Relaxed crystal structures

Lu4Ni2PbGe4 (C2/m), relaxed in r2SCAN:
{"group": "C2/m", "cell": {"a": 15.314, "b": 4.12, "c": 7.053, "beta": 109.17}, "sites": [["Lu", "4i", 0.3437, 0, 0.063], ["Lu", "4i", 0.4099, 0, 0.6141], ["Ni", "4i", 0.2195, 0, 0.6135], ["Pb", "2a", 0, 0, 0], ["Ge", "4i", 0.0702, 0, 0.6542], ["Ge", "4i", 0.2059, 0, 0.2579]]}

KCd2Ge2 (I4/mmm), relaxed in r2SCAN:
{"group": "I4/mmm", "cell": {"a": 4.655, "c": 11.221}, "sites": [["K", "2a", 0, 0, 0], ["Cd", "4d", 0, 0.5, 0.25], ["Ge", "4e", 0, 0, 0.3897]]}

La2Ni4Ge3As (P4mm), relaxed in r2SCAN:
{"group": "P4mm", "cell": {"a": 4.167, "c": 9.957}, "sites": [["La", "1a", 0, 0, 0], ["La", "1b", 0.5, 0.5, 0.4968], ["Ni", "2c", 0.5, 0, 0.248], ["Ni", "2c", 0.5, 0, 0.749], ["Ge", "1a", 0, 0, 0.3646], ["Ge", "1a", 0, 0, 0.6338], ["Ge", "1b", 0.5, 0.5, 0.8585], ["As", "1b", 0.5, 0.5, 0.1333]]}

Hf4CoGe (P4/mcc), relaxed in r2SCAN:
{"group": "P4/mcc", "cell": {"a": 6.44, "c": 5.388}, "sites": [["Hf", "8m", 0.1508, 0.3241, 0], ["Co", "2a", 0, 0, 0.25], ["Ge", "2c", 0.5, 0.5, 0.25]]}
